Relaxed surfaces of Au2Ni9O13 (Cm)

Miller indices refer to the conventional cell with roughly a = 5.0 Å, b = 14.4 Å, c = 21.5 Å, beta = 90.3°. A slab's termination, or an adsorbate's site, needn't be the most stable one. Unless it was free, the lattice is the bulk crystal's, which may come from another functional.

A (001) slab (6 Au, 27 Ni and 39 O atoms, net moment 1.8 μB), relaxed in r2SCAN with the first 41 atoms held:
72
Lattice="5.0303 0 0 2.5151 7.2638 0 0 0 33.7607" pbc="T T F"
O 5.174 2.898 5.913
O 2.659 4.366 5.913
O 4.782 0 5.984
O 2.487 1.387 6.038
O 5.002 5.877 6.038
Ni 1.556 0 6.841
Ni 4.148 1.481 6.806
Ni 1.733 2.896 6.816
Ni 4.248 4.368 6.816
Ni 6.663 5.782 6.806
O 0.651 1.361 7.933
O 3.469 2.995 7.857
O 5.984 4.269 7.857
O 3.166 5.903 7.933
Ni 5.072 2.887 9.215
Ni 2.557 4.377 9.215
Ni 0.116 0 9.276
O 1.66 3.024 10.398
O 4.175 4.24 10.398
O 4.396 1.439 10.49
O 6.911 5.824 10.49
O 1.567 0 10.656
Ni 3.338 0 11.54
Ni 3.345 2.883 11.507
Ni 5.86 4.38 11.507
Ni 0.867 1.428 11.639
Ni 3.382 5.835 11.639
O 2.496 1.56 12.657
O 5.063 2.831 12.727
O 2.548 4.433 12.727
O 5.012 5.704 12.657
O 4.893 0 12.773
Ni 4.168 1.4 13.973
Ni 1.666 2.85 13.963
Ni 4.181 4.414 13.963
Ni 6.683 5.864 13.973
O 3.328 2.938 15.148
O 5.843 4.326 15.148
O 3.514 0 15.29
O 0.73 1.587 15.274
O 3.245 5.677 15.274
Ni 0.011 0 16.382
Ni 2.496 1.441 16.375
Ni 5.012 2.909 16.382
Ni 2.497 4.355 16.382
Ni 5.011 5.823 16.375
O 1.692 2.981 17.346
O 4.207 4.283 17.346
O 1.589 0 17.366
O 4.214 1.465 17.373
O 6.73 5.799 17.373
Au 1.646 0 19.42
Au 4.173 1.449 19.414
Au 1.696 2.938 19.396
Au 4.211 4.326 19.396
Au 6.688 5.815 19.414
O 1.704 2.964 21.445
O 4.219 4.299 21.445
O 1.684 0 21.475
O 4.139 1.444 21.467
O 6.655 5.82 21.467
Ni 3.31 0 22.433
Ni 3.346 2.905 22.436
Ni 5.861 4.358 22.436
Ni 0.831 1.49 22.498
Ni 3.346 5.774 22.498
O 4.898 0 23.431
O 2.572 1.461 23.366
O 4.986 2.986 23.355
O 2.471 4.278 23.355
O 5.088 5.803 23.366
Au 4.46 0 25.365

A (001) slab with H2O added as an adsorbate (12 Au, 2 H, 54 Ni and 79 O atoms, net moment 3.5 μB), relaxed in r2SCAN with the first 82 atoms held:
147
Lattice="2.5151 7.2638 0 -10.0605 0 0 0 0 33.7607" pbc="T T F"
O -4.887 2.898 5.913
O 0.143 2.898 5.913
O -7.402 4.366 5.913
O -2.372 4.366 5.913
O -5.278 0 5.984
O -0.248 0 5.984
O -7.574 1.387 6.038
O -2.544 1.387 6.038
O -5.059 5.877 6.038
O -0.028 5.877 6.038
Ni -8.504 0 6.841
Ni -3.474 0 6.841
Ni -5.912 1.481 6.806
Ni -0.882 1.481 6.806
Ni -8.328 2.896 6.816
Ni -3.297 2.896 6.816
Ni -5.812 4.368 6.816
Ni -0.782 4.368 6.816
Ni -3.397 5.782 6.806
Ni 1.633 5.782 6.806
O -9.41 1.361 7.933
O -4.38 1.361 7.933
O -6.592 2.995 7.857
O -1.561 2.995 7.857
O -4.076 4.269 7.857
O 0.954 4.269 7.857
O -6.895 5.903 7.933
O -1.865 5.903 7.933
Ni -4.988 2.887 9.215
Ni 0.042 2.887 9.215
Ni -7.503 4.377 9.215
Ni -2.473 4.377 9.215
Ni -9.944 0 9.276
Ni -4.914 0 9.276
O -8.401 3.024 10.398
O -3.37 3.024 10.398
O -5.886 4.24 10.398
O -0.855 4.24 10.398
O -5.664 1.439 10.49
O -0.634 1.439 10.49
O -3.149 5.824 10.49
O 1.881 5.824 10.49
O -8.493 0 10.656
O -3.463 0 10.656
Ni -6.722 0 11.54
Ni -1.692 0 11.54
Ni -6.715 2.883 11.507
Ni -1.685 2.883 11.507
Ni -4.2 4.38 11.507
Ni 0.83 4.38 11.507
Ni -9.193 1.428 11.639
Ni -4.163 1.428 11.639
Ni -6.678 5.835 11.639
Ni -1.648 5.835 11.639
O -7.564 1.56 12.657
O -2.534 1.56 12.657
O -4.997 2.831 12.727
O 0.033 2.831 12.727
O -7.512 4.433 12.727
O -2.482 4.433 12.727
O -5.049 5.704 12.657
O -0.019 5.704 12.657
O -5.167 0 12.773
O -0.137 0 12.773
Ni -5.893 1.4 13.973
Ni -0.863 1.4 13.973
Ni -8.395 2.85 13.963
Ni -3.364 2.85 13.963
Ni -5.88 4.414 13.963
Ni -0.849 4.414 13.963
Ni -3.378 5.864 13.973
Ni 1.652 5.864 13.973
O -6.732 2.938 15.148
O -1.702 2.938 15.148
O -4.217 4.326 15.148
O 0.813 4.326 15.148
O -6.547 0 15.29
O -1.517 0 15.29
O -9.331 1.587 15.274
O -4.301 1.587 15.274
O -6.816 5.677 15.274
O -1.786 5.677 15.274
Ni -10.05 0 16.38
Ni -7.564 1.441 16.369
Ni -2.536 1.44 16.378
Ni -5.048 2.909 16.381
Ni -0.02 2.909 16.382
Ni -7.564 4.356 16.38
Ni -2.533 4.354 16.384
Ni -5.048 5.822 16.371
Ni -0.02 5.823 16.378
Ni -2.503 7.263 16.384
O -8.368 2.979 17.338
O -3.338 2.979 17.35
O -5.853 4.284 17.343
O -0.823 4.283 17.35
O -8.471 0 17.357
O -3.442 -0.001 17.375
O -5.847 1.464 17.37
O -0.817 1.463 17.373
O -3.332 5.798 17.373
O 1.699 5.799 17.374
Au -8.418 0 19.406
Au -5.887 1.447 19.41
Au -0.854 1.444 19.415
Au -8.365 2.942 19.381
Au -3.332 2.93 19.401
Au -5.848 4.327 19.389
Au -0.821 4.322 19.401
Au -3.369 5.808 19.414
Au 1.655 5.814 19.418
Au -0.872 7.258 19.436
O -8.36 2.97 21.422
O -5.842 4.3 21.437
O -8.386 0.004 21.456
O -5.924 1.44 21.459
O -0.88 1.431 21.472
O -3.324 2.945 21.452
O -0.816 4.294 21.451
O -3.402 5.812 21.465
O 1.62 5.814 21.474
O -0.833 7.253 21.497
Ni -6.722 2.906 22.417
Ni -1.684 2.893 22.441
Ni -4.2 4.346 22.431
Ni 0.829 4.351 22.435
Ni -4.231 7.254 22.41
Ni -9.234 1.48 22.458
Ni -4.207 1.475 22.519
Ni -6.714 5.768 22.494
Ni -1.69 5.767 22.525
Ni 0.797 7.252 22.451
O -7.53 1.474 23.331
O -0.03 2.959 23.347
O -4.978 5.792 23.349
O -2.449 1.453 23.381
O -5.087 2.98 23.352
O -7.594 4.265 23.351
O -2.563 4.264 23.359
O 0.059 5.785 23.381
O 2.41 7.249 23.446
O -2.667 7.258 23.465
Au -6.083 0.189 25.231
Au -0.507 0.191 25.379
H -8.282 0.277 26.395
O -7.433 0.513 26.832
H -7.468 1.476 26.917

A (001) slab (12 Au, 54 Ni and 78 O atoms, net moment 3.5 μB), relaxed in r2SCAN with the first 82 atoms held:
144
Lattice="2.5151 7.2638 0 -10.0605 0 0 0 0 33.7607" pbc="T T F"
O -4.887 2.898 5.913
O 0.143 2.898 5.913
O -7.402 4.366 5.913
O -2.372 4.366 5.913
O -5.278 0 5.984
O -0.248 0 5.984
O -7.574 1.387 6.038
O -2.544 1.387 6.038
O -5.059 5.877 6.038
O -0.028 5.877 6.038
Ni -8.504 0 6.841
Ni -3.474 0 6.841
Ni -5.912 1.481 6.806
Ni -0.882 1.481 6.806
Ni -8.328 2.896 6.816
Ni -3.297 2.896 6.816
Ni -5.812 4.368 6.816
Ni -0.782 4.368 6.816
Ni -3.397 5.782 6.806
Ni 1.633 5.782 6.806
O -9.41 1.361 7.933
O -4.38 1.361 7.933
O -6.592 2.995 7.857
O -1.561 2.995 7.857
O -4.076 4.269 7.857
O 0.954 4.269 7.857
O -6.895 5.903 7.933
O -1.865 5.903 7.933
Ni -4.988 2.887 9.215
Ni 0.042 2.887 9.215
Ni -7.503 4.377 9.215
Ni -2.473 4.377 9.215
Ni -9.944 0 9.276
Ni -4.914 0 9.276
O -8.401 3.024 10.398
O -3.37 3.024 10.398
O -5.886 4.24 10.398
O -0.855 4.24 10.398
O -5.664 1.439 10.49
O -0.634 1.439 10.49
O -3.149 5.824 10.49
O 1.881 5.824 10.49
O -8.493 0 10.656
O -3.463 0 10.656
Ni -6.722 0 11.54
Ni -1.692 0 11.54
Ni -6.715 2.883 11.507
Ni -1.685 2.883 11.507
Ni -4.2 4.38 11.507
Ni 0.83 4.38 11.507
Ni -9.193 1.428 11.639
Ni -4.163 1.428 11.639
Ni -6.678 5.835 11.639
Ni -1.648 5.835 11.639
O -7.564 1.56 12.657
O -2.534 1.56 12.657
O -4.997 2.831 12.727
O 0.033 2.831 12.727
O -7.512 4.433 12.727
O -2.482 4.433 12.727
O -5.049 5.704 12.657
O -0.019 5.704 12.657
O -5.167 0 12.773
O -0.137 0 12.773
Ni -5.893 1.4 13.973
Ni -0.863 1.4 13.973
Ni -8.395 2.85 13.963
Ni -3.364 2.85 13.963
Ni -5.88 4.414 13.963
Ni -0.849 4.414 13.963
Ni -3.378 5.864 13.973
Ni 1.652 5.864 13.973
O -6.732 2.938 15.148
O -1.702 2.938 15.148
O -4.217 4.326 15.148
O 0.813 4.326 15.148
O -6.547 0 15.29
O -1.517 0 15.29
O -9.331 1.587 15.274
O -4.301 1.587 15.274
O -6.816 5.677 15.274
O -1.786 5.677 15.274
Ni -10.048 -0.001 16.381
Ni -5.018 -0.001 16.381
Ni -7.564 1.441 16.374
Ni -2.534 1.441 16.373
Ni -5.048 2.909 16.382
Ni -0.017 2.909 16.382
Ni -7.563 4.354 16.382
Ni -2.533 4.354 16.382
Ni -5.049 5.822 16.375
Ni -0.019 5.822 16.374
O -8.367 2.979 17.346
O -3.337 2.979 17.346
O -5.852 4.283 17.347
O -0.822 4.283 17.346
O -8.471 -0.001 17.365
O -3.44 -0.001 17.364
O -5.845 1.463 17.371
O -0.815 1.464 17.371
O -3.33 5.799 17.373
O 1.7 5.799 17.372
Au -5.882 1.44 19.411
Au -0.851 1.441 19.411
Au -8.357 2.931 19.394
Au -3.327 2.93 19.394
Au -5.843 4.317 19.396
Au -0.812 4.318 19.395
Au -3.366 5.805 19.414
Au 1.665 5.806 19.414
Au -5.893 7.254 19.419
Au -0.862 7.254 19.417
O -8.344 2.947 21.442
O -3.314 2.947 21.441
O -5.831 4.285 21.446
O -0.8 4.285 21.443
O -5.91 1.427 21.461
O -0.879 1.427 21.461
O -3.393 5.803 21.467
O 1.637 5.803 21.467
O -5.847 7.246 21.471
O -0.816 7.248 21.47
Ni -6.703 2.887 22.432
Ni -1.672 2.888 22.431
Ni -4.187 4.342 22.435
Ni 0.843 4.342 22.434
Ni -4.222 7.245 22.43
Ni 0.809 7.245 22.428
Ni -9.217 1.47 22.49
Ni -4.187 1.471 22.488
Ni -6.701 5.756 22.507
Ni -1.669 5.756 22.503
O -7.474 1.442 23.363
O -2.443 1.443 23.362
O -5.063 2.965 23.353
O -0.034 2.967 23.352
O -7.581 4.255 23.356
O -2.549 4.256 23.355
O -4.955 5.787 23.367
O 0.074 5.787 23.364
O -2.63 7.249 23.425
O 2.395 7.249 23.427
Au -0.574 0.215 25.349
Au -5.553 0.177 25.357

A (001) slab with NH3 added as an adsorbate (12 Au, 3 H, 1 N, 54 Ni and 78 O atoms, net moment 3.4 μB), relaxed in r2SCAN with the first 82 atoms held:
148
Lattice="2.5151 7.2638 0 -10.0605 0 0 0 0 33.7607" pbc="T T F"
O -4.887 2.898 5.913
O 0.143 2.898 5.913
O -7.402 4.366 5.913
O -2.372 4.366 5.913
O -5.278 0 5.984
O -0.248 0 5.984
O -7.574 1.387 6.038
O -2.544 1.387 6.038
O -5.059 5.877 6.038
O -0.028 5.877 6.038
Ni -8.504 0 6.841
Ni -3.474 0 6.841
Ni -5.912 1.481 6.806
Ni -0.882 1.481 6.806
Ni -8.328 2.896 6.816
Ni -3.297 2.896 6.816
Ni -5.812 4.368 6.816
Ni -0.782 4.368 6.816
Ni -3.397 5.782 6.806
Ni 1.633 5.782 6.806
O -9.41 1.361 7.933
O -4.38 1.361 7.933
O -6.592 2.995 7.857
O -1.561 2.995 7.857
O -4.076 4.269 7.857
O 0.954 4.269 7.857
O -6.895 5.903 7.933
O -1.865 5.903 7.933
Ni -4.988 2.887 9.215
Ni 0.042 2.887 9.215
Ni -7.503 4.377 9.215
Ni -2.473 4.377 9.215
Ni -9.944 0 9.276
Ni -4.914 0 9.276
O -8.401 3.024 10.398
O -3.37 3.024 10.398
O -5.886 4.24 10.398
O -0.855 4.24 10.398
O -5.664 1.439 10.49
O -0.634 1.439 10.49
O -3.149 5.824 10.49
O 1.881 5.824 10.49
O -8.493 0 10.656
O -3.463 0 10.656
Ni -6.722 0 11.54
Ni -1.692 0 11.54
Ni -6.715 2.883 11.507
Ni -1.685 2.883 11.507
Ni -4.2 4.38 11.507
Ni 0.83 4.38 11.507
Ni -9.193 1.428 11.639
Ni -4.163 1.428 11.639
Ni -6.678 5.835 11.639
Ni -1.648 5.835 11.639
O -7.564 1.56 12.657
O -2.534 1.56 12.657
O -4.997 2.831 12.727
O 0.033 2.831 12.727
O -7.512 4.433 12.727
O -2.482 4.433 12.727
O -5.049 5.704 12.657
O -0.019 5.704 12.657
O -5.167 0 12.773
O -0.137 0 12.773
Ni -5.893 1.4 13.973
Ni -0.863 1.4 13.973
Ni -8.395 2.85 13.963
Ni -3.364 2.85 13.963
Ni -5.88 4.414 13.963
Ni -0.849 4.414 13.963
Ni -3.378 5.864 13.973
Ni 1.652 5.864 13.973
O -6.732 2.938 15.148
O -1.702 2.938 15.148
O -4.217 4.326 15.148
O 0.813 4.326 15.148
O -6.547 0 15.29
O -1.517 0 15.29
O -9.331 1.587 15.274
O -4.301 1.587 15.274
O -6.816 5.677 15.274
O -1.786 5.677 15.274
Ni -10.049 0.001 16.382
Ni -5.018 0.001 16.38
Ni -7.563 1.441 16.374
Ni -2.532 1.442 16.376
Ni -5.047 2.909 16.383
Ni -0.017 2.908 16.382
Ni -7.563 4.355 16.382
Ni -2.533 4.354 16.381
Ni -5.049 5.823 16.372
Ni -0.018 5.823 16.372
O -8.367 2.98 17.346
O -3.336 2.981 17.349
O -5.851 4.285 17.346
O -0.821 4.284 17.343
O -8.47 0 17.363
O -3.439 0 17.363
O -5.845 1.465 17.374
O -0.814 1.464 17.378
O -3.33 5.799 17.369
O 1.701 5.8 17.372
Au -8.403 0.01 19.415
Au -3.378 0.004 19.415
Au -0.85 1.447 19.425
Au -5.875 1.45 19.418
Au -8.357 2.939 19.395
Au -3.332 2.937 19.401
Au -5.847 4.328 19.393
Au -0.816 4.318 19.387
Au -3.366 5.816 19.408
Au 1.659 5.817 19.412
O -8.35 2.967 21.443
O -5.837 4.306 21.441
O -0.807 4.29 21.431
O -8.351 0.029 21.463
O -3.337 0.017 21.467
O -5.895 1.445 21.474
O -0.881 1.443 21.484
O -3.324 2.967 21.454
O -3.39 5.826 21.459
O 1.621 5.825 21.462
Ni -6.733 0.016 22.436
Ni -1.713 0.012 22.448
Ni -6.708 2.908 22.432
Ni -1.677 2.908 22.446
Ni -4.199 4.366 22.431
Ni 0.826 4.358 22.422
Ni -1.676 5.796 22.445
Ni -9.219 1.491 22.521
Ni -4.189 1.496 22.519
Ni -6.71 5.801 22.461
O 0.027 5.801 23.346
O -5.155 0.009 23.44
O -7.476 1.474 23.371
O -2.459 1.468 23.377
O -5.076 3.004 23.365
O -0.036 2.999 23.364
O -7.599 4.263 23.36
O -2.554 4.307 23.361
O -4.965 5.815 23.36
O -0.136 0.012 23.462
Au -7.839 6.215 25.151
Au -2.987 6.258 25.182
H -7.735 3.899 26.044
N -7.987 4.737 26.567
H 1.117 4.629 26.886
H -7.377 4.821 27.371

A (001) slab (12 Au, 54 Ni and 78 O atoms, net moment 3.3 μB), relaxed in r2SCAN with the first 82 atoms held:
144
Lattice="2.5151 7.2638 0 -10.0605 0 0 0 0 33.7607" pbc="T T F"
O -4.887 2.898 5.913
O 0.143 2.898 5.913
O -7.402 4.366 5.913
O -2.372 4.366 5.913
O -5.278 0 5.984
O -0.248 0 5.984
O -7.574 1.387 6.038
O -2.544 1.387 6.038
O -5.059 5.877 6.038
O -0.028 5.877 6.038
Ni -8.504 0 6.841
Ni -3.474 0 6.841
Ni -5.912 1.481 6.806
Ni -0.882 1.481 6.806
Ni -8.328 2.896 6.816
Ni -3.297 2.896 6.816
Ni -5.812 4.368 6.816
Ni -0.782 4.368 6.816
Ni -3.397 5.782 6.806
Ni 1.633 5.782 6.806
O -9.41 1.361 7.933
O -4.38 1.361 7.933
O -6.592 2.995 7.857
O -1.561 2.995 7.857
O -4.076 4.269 7.857
O 0.954 4.269 7.857
O -6.895 5.903 7.933
O -1.865 5.903 7.933
Ni -4.988 2.887 9.215
Ni 0.042 2.887 9.215
Ni -7.503 4.377 9.215
Ni -2.473 4.377 9.215
Ni -9.944 0 9.276
Ni -4.914 0 9.276
O -8.401 3.024 10.398
O -3.37 3.024 10.398
O -5.886 4.24 10.398
O -0.855 4.24 10.398
O -5.664 1.439 10.49
O -0.634 1.439 10.49
O -3.149 5.824 10.49
O 1.881 5.824 10.49
O -8.493 0 10.656
O -3.463 0 10.656
Ni -6.722 0 11.54
Ni -1.692 0 11.54
Ni -6.715 2.883 11.507
Ni -1.685 2.883 11.507
Ni -4.2 4.38 11.507
Ni 0.83 4.38 11.507
Ni -9.193 1.428 11.639
Ni -4.163 1.428 11.639
Ni -6.678 5.835 11.639
Ni -1.648 5.835 11.639
O -7.564 1.56 12.657
O -2.534 1.56 12.657
O -4.997 2.831 12.727
O 0.033 2.831 12.727
O -7.512 4.433 12.727
O -2.482 4.433 12.727
O -5.049 5.704 12.657
O -0.019 5.704 12.657
O -5.167 0 12.773
O -0.137 0 12.773
Ni -5.893 1.4 13.973
Ni -0.863 1.4 13.973
Ni -8.395 2.85 13.963
Ni -3.364 2.85 13.963
Ni -5.88 4.414 13.963
Ni -0.849 4.414 13.963
Ni -3.378 5.864 13.973
Ni 1.652 5.864 13.973
O -6.732 2.938 15.148
O -1.702 2.938 15.148
O -4.217 4.326 15.148
O 0.813 4.326 15.148
O -6.547 0 15.29
O -1.517 0 15.29
O -9.331 1.587 15.274
O -4.301 1.587 15.274
O -6.816 5.677 15.274
O -1.786 5.677 15.274
Ni -10.048 0.001 16.377
Ni -5.018 0.001 16.377
Ni -7.563 1.444 16.372
Ni -2.532 1.443 16.372
Ni -5.046 2.91 16.386
Ni -0.015 2.91 16.386
Ni -7.56 4.353 16.384
Ni -2.53 4.353 16.384
Ni -5.048 5.82 16.371
Ni -0.018 5.82 16.371
O -5.845 1.467 17.371
O -0.814 1.466 17.371
O -8.362 2.981 17.355
O -3.332 2.981 17.355
O -5.85 4.284 17.354
O -0.82 4.284 17.354
O -3.329 5.798 17.366
O 1.701 5.798 17.367
O -5.953 7.263 17.353
O -0.923 7.263 17.353
Au -8.407 0.019 19.402
Au -3.378 0.019 19.401
Au -5.864 1.439 19.414
Au -0.835 1.44 19.414
Au -8.362 2.941 19.41
Au -3.331 2.942 19.408
Au -5.852 4.324 19.405
Au -0.821 4.325 19.405
Au -3.38 5.814 19.404
Au 1.651 5.815 19.404
O -3.427 5.816 21.45
O 1.602 5.818 21.45
O -8.364 0.063 21.453
O -3.336 0.064 21.453
O -5.86 1.404 21.466
O -0.833 1.407 21.466
O -8.37 2.961 21.467
O -3.34 2.961 21.464
O -5.853 4.307 21.457
O -0.822 4.308 21.456
Ni -6.737 0.009 22.434
Ni -1.708 0.01 22.434
Ni -4.223 4.359 22.434
Ni 0.807 4.36 22.435
Ni -6.717 5.818 22.428
Ni -1.687 5.817 22.428
Ni -9.225 1.477 22.479
Ni -4.195 1.476 22.476
Ni -6.71 2.892 22.477
Ni -1.681 2.893 22.477
O -5.146 0.029 23.426
O -0.116 0.031 23.425
O -7.536 1.431 23.363
O -2.51 1.432 23.363
O -5.028 2.936 23.362
O 0 2.939 23.363
O -7.661 4.337 23.425
O -2.629 4.335 23.423
O -4.985 5.817 23.359
O 0.045 5.818 23.359
Au -7.868 5.816 25.026
Au -2.839 5.816 25.026

A (001) slab with H2O added as an adsorbate (12 Au, 2 H, 54 Ni and 79 O atoms, net moment 5.4 μB), relaxed in r2SCAN with the first 82 atoms held:
147
Lattice="2.5151 7.2638 0 -10.0605 0 0 0 0 33.7607" pbc="T T F"
O -4.887 2.898 5.913
O 0.143 2.898 5.913
O -7.402 4.366 5.913
O -2.372 4.366 5.913
O -5.278 0 5.984
O -0.248 0 5.984
O -7.574 1.387 6.038
O -2.544 1.387 6.038
O -5.059 5.877 6.038
O -0.028 5.877 6.038
Ni -8.504 0 6.841
Ni -3.474 0 6.841
Ni -5.912 1.481 6.806
Ni -0.882 1.481 6.806
Ni -8.328 2.896 6.816
Ni -3.297 2.896 6.816
Ni -5.812 4.368 6.816
Ni -0.782 4.368 6.816
Ni -3.397 5.782 6.806
Ni 1.633 5.782 6.806
O -9.41 1.361 7.933
O -4.38 1.361 7.933
O -6.592 2.995 7.857
O -1.561 2.995 7.857
O -4.076 4.269 7.857
O 0.954 4.269 7.857
O -6.895 5.903 7.933
O -1.865 5.903 7.933
Ni -4.988 2.887 9.215
Ni 0.042 2.887 9.215
Ni -7.503 4.377 9.215
Ni -2.473 4.377 9.215
Ni -9.944 0 9.276
Ni -4.914 0 9.276
O -8.401 3.024 10.398
O -3.37 3.024 10.398
O -5.886 4.24 10.398
O -0.855 4.24 10.398
O -5.664 1.439 10.49
O -0.634 1.439 10.49
O -3.149 5.824 10.49
O 1.881 5.824 10.49
O -8.493 0 10.656
O -3.463 0 10.656
Ni -6.722 0 11.54
Ni -1.692 0 11.54
Ni -6.715 2.883 11.507
Ni -1.685 2.883 11.507
Ni -4.2 4.38 11.507
Ni 0.83 4.38 11.507
Ni -9.193 1.428 11.639
Ni -4.163 1.428 11.639
Ni -6.678 5.835 11.639
Ni -1.648 5.835 11.639
O -7.564 1.56 12.657
O -2.534 1.56 12.657
O -4.997 2.831 12.727
O 0.033 2.831 12.727
O -7.512 4.433 12.727
O -2.482 4.433 12.727
O -5.049 5.704 12.657
O -0.019 5.704 12.657
O -5.167 0 12.773
O -0.137 0 12.773
Ni -5.893 1.4 13.973
Ni -0.863 1.4 13.973
Ni -8.395 2.85 13.963
Ni -3.364 2.85 13.963
Ni -5.88 4.414 13.963
Ni -0.849 4.414 13.963
Ni -3.378 5.864 13.973
Ni 1.652 5.864 13.973
O -6.732 2.938 15.148
O -1.702 2.938 15.148
O -4.217 4.326 15.148
O 0.813 4.326 15.148
O -6.547 0 15.29
O -1.517 0 15.29
O -9.331 1.587 15.274
O -4.301 1.587 15.274
O -6.816 5.677 15.274
O -1.786 5.677 15.274
Ni -7.567 1.443 16.371
Ni -2.533 1.44 16.367
Ni -5.047 2.911 16.384
Ni -0.013 2.911 16.385
Ni -7.557 4.352 16.389
Ni -2.53 4.355 16.382
Ni -5.047 5.818 16.38
Ni -0.015 5.818 16.371
Ni -7.532 7.261 16.377
Ni -2.503 7.259 16.376
O -3.332 2.982 17.341
O -5.845 1.463 17.356
O -0.811 1.463 17.362
O -8.361 2.981 17.363
O -5.849 4.281 17.367
O -0.82 4.284 17.353
O -3.331 5.793 17.378
O 1.704 5.795 17.369
O -5.954 7.263 17.359
O -0.922 7.257 17.352
Au -8.395 0.024 19.408
Au -5.845 1.442 19.387
Au -0.848 1.454 19.398
Au -8.363 2.936 19.425
Au -3.328 2.907 19.384
Au -5.853 4.328 19.43
Au -0.827 4.33 19.404
Au -3.383 5.804 19.422
Au 1.66 5.816 19.408
Au -0.86 7.26 19.404
O -5.802 1.415 21.422
O -0.88 1.469 21.444
O -3.325 2.856 21.433
O -3.333 0.034 21.463
O -8.325 0.08 21.455
O -8.377 2.947 21.5
O -5.858 4.335 21.497
O -0.84 4.32 21.457
O -3.425 5.812 21.472
O 1.599 5.828 21.454
Ni -6.69 0.039 22.433
Ni -1.681 0.027 22.43
Ni -4.179 1.458 22.431
Ni -1.687 2.897 22.435
Ni -4.193 4.337 22.44
Ni 0.808 4.378 22.441
Ni -9.219 1.496 22.473
Ni -6.686 2.897 22.477
Ni -1.679 5.815 22.506
Ni -6.713 5.853 22.457
O -0.063 0.108 23.344
O -2.51 1.456 23.339
O -4.982 2.879 23.341
O -0.044 2.955 23.347
O -5.06 0.078 23.37
O -7.459 1.447 23.362
O -2.553 4.275 23.363
O -7.676 4.36 23.438
O 0.096 5.831 23.388
O -4.951 5.864 23.413
H -2.857 6.59 25.04
H -2.803 5.06 25.053
Au -7.787 5.435 25.271
Au -5.277 5.688 25.547
O -3.079 5.82 25.614
